Relaxed structures: Fm-3m BaO(100) on P4/nmm LaSF(001)

1 cell of BaO(100) on 1 of LaSF(001), with [01-1] along [100]; the film is strained by +3.5% and +3.5% in the plane and −1.9% along its normal. The learned potential PET-MAD placed the film on the substrate, for up to three pairs of terminations. DFT then relaxed up to 6 Å on each side of the interface, with the rest of the substrate held and the rest of the film rigid, and the same atoms of each slab alone.

The interface (7 Ba, 6 F, 6 La, 7 O and 6 S atoms), relaxed in r2SCAN+rVV10:
32
Lattice="4.0386 0 0 0 4.0386 0 0 0 51.84" pbc="T T F"
S 2.022 0.001 6.793
La 0.004 2.014 7.688
F 2.022 2.016 9.304
F 0.006 4.034 9.306
La 2.022 4.037 10.91
S 0 2.019 11.733
S 2.019 0 13.839
La 0 2.019 14.661
F 0 0 16.252
F 2.019 2.019 16.252
La 2.019 0 17.844
S 0 2.019 18.666
S 2.019 0 20.771
La 4.037 2.017 21.601
F 2.015 2.014 23.198
F 4.033 4.035 23.198
La 2.011 4.031 24.801
S 4.03 2.015 25.6
Ba 4.007 1.802 28.752
O 1.993 4.006 28.783
O 4.006 1.873 31.401
Ba 1.985 3.835 31.408
Ba 4.003 1.839 34.114
O 1.984 3.858 34.114
O 4.003 1.839 36.819
Ba 1.984 3.858 36.819
Ba 4.003 1.839 39.524
O 1.984 3.858 39.524
Ba 1.988 3.863 42.247
O 3.986 1.84 42.303
O 1.972 3.845 44.79
Ba 4 1.838 44.9

The strained slab of Fm-3m BaO(100) alone (7 Ba and 7 O atoms), relaxed in r2SCAN+rVV10:
14
Lattice="4.0386 0 0 0 4.0386 0 0 0 30.24" pbc="T T F"
Ba 3.994 1.77 7.06
O 1.97 0.054 7.175
O 3.992 1.839 9.648
Ba 1.977 3.801 9.707
Ba 3.994 1.822 12.419
O 1.975 3.841 12.419
O 3.994 1.822 15.124
Ba 1.975 3.841 15.124
Ba 3.994 1.822 17.829
O 1.975 3.841 17.829
O 3.977 1.823 20.608
Ba 1.979 3.846 20.552
O 1.963 3.828 23.095
Ba 3.991 1.821 23.205
